Relaxed surfaces of MgIn2Se4 (I-4)

Miller indices refer to the conventional cell with roughly a = 5.8 Å, c = 11.6 Å. A slab's termination, or an adsorbate's site, needn't be the most stable one. Unless it was free, the lattice is the bulk crystal's, which may come from another functional.

A (100) slab (8 In, 4 Mg and 16 Se atoms), relaxed in r2SCAN+rVV10:
28
Lattice="5.7496 0 0 0 11.4406 0 0 0 26.1306" pbc="T T F"
Se 1.422 6.96 6.824
Se 4.364 10.186 6.902
In 0.02 8.479 8.2
Mg 2.568 6.068 8.779
In 3.218 10.973 8.948
Se 4.411 1.565 10.003
Se 1.329 4.179 9.985
Se 4.255 7.368 10.13
Se 1.348 9.83 10.163
In 5.702 5.765 11.536
Mg 0.038 0.052 11.602
In 2.858 2.878 11.635
Se 1.573 7.279 12.907
Se 4.194 9.955 12.94
Se 1.301 1.558 13.224
Se 4.431 4.234 13.191
Mg 2.837 5.772 14.529
In 0.017 8.598 14.496
In 2.923 0.045 14.594
Se 4.37 1.647 16.001
Se 1.526 4.109 15.967
Se 4.213 7.285 16.127
Se 1.545 9.899 16.146
In 5.406 5.252 17.182
Mg 0.307 0.347 17.351
In 2.855 2.759 17.93
Se 4.261 4.465 19.228
Se 1.453 1.239 19.306

A (100) slab (12 In, 6 Mg and 24 Se atoms), relaxed in r2SCAN+rVV10 with the first 18 atoms held:
42
Lattice="5.7496 0 0 0 11.4406 0 0 0 31.8802" pbc="T T F"
Se 1.583 7.272 12.94
Se 4.186 9.889 12.92
Se 1.292 1.551 13.191
Se 4.438 4.169 13.211
In 2.875 0 14.503
Mg 2.875 5.72 14.503
In 0 8.58 14.503
Se 4.458 1.551 15.814
Se 1.312 4.169 15.794
Se 4.167 7.272 16.066
Se 1.563 9.889 16.086
Mg 0 0 17.377
In 2.875 2.86 17.377
In 0 5.72 17.377
Se 1.583 7.272 18.689
Se 4.186 9.889 18.669
Se 1.292 1.551 18.941
Se 4.438 4.169 18.961
Se 1.42 6.922 6.834
Se 4.359 10.131 6.911
In 0.022 8.436 8.217
Mg 2.568 6.042 8.793
In 3.211 10.931 8.95
Se 4.412 1.53 9.982
Se 1.315 4.162 9.994
Se 4.258 7.324 10.15
Se 1.347 9.792 10.176
Mg 0.017 0.016 11.594
In 2.87 2.862 11.606
In 5.715 5.744 11.582
In 2.91 0.024 20.298
Mg 2.858 5.737 20.286
In 0.004 8.582 20.274
Se 4.366 1.603 21.73
Se 1.528 4.072 21.704
Se 4.213 7.25 21.899
Se 1.56 9.883 21.886
In 5.414 5.211 22.93
Mg 0.307 0.322 23.087
In 2.853 2.716 23.663
Se 1.454 1.202 25.046
Se 4.265 4.411 24.969
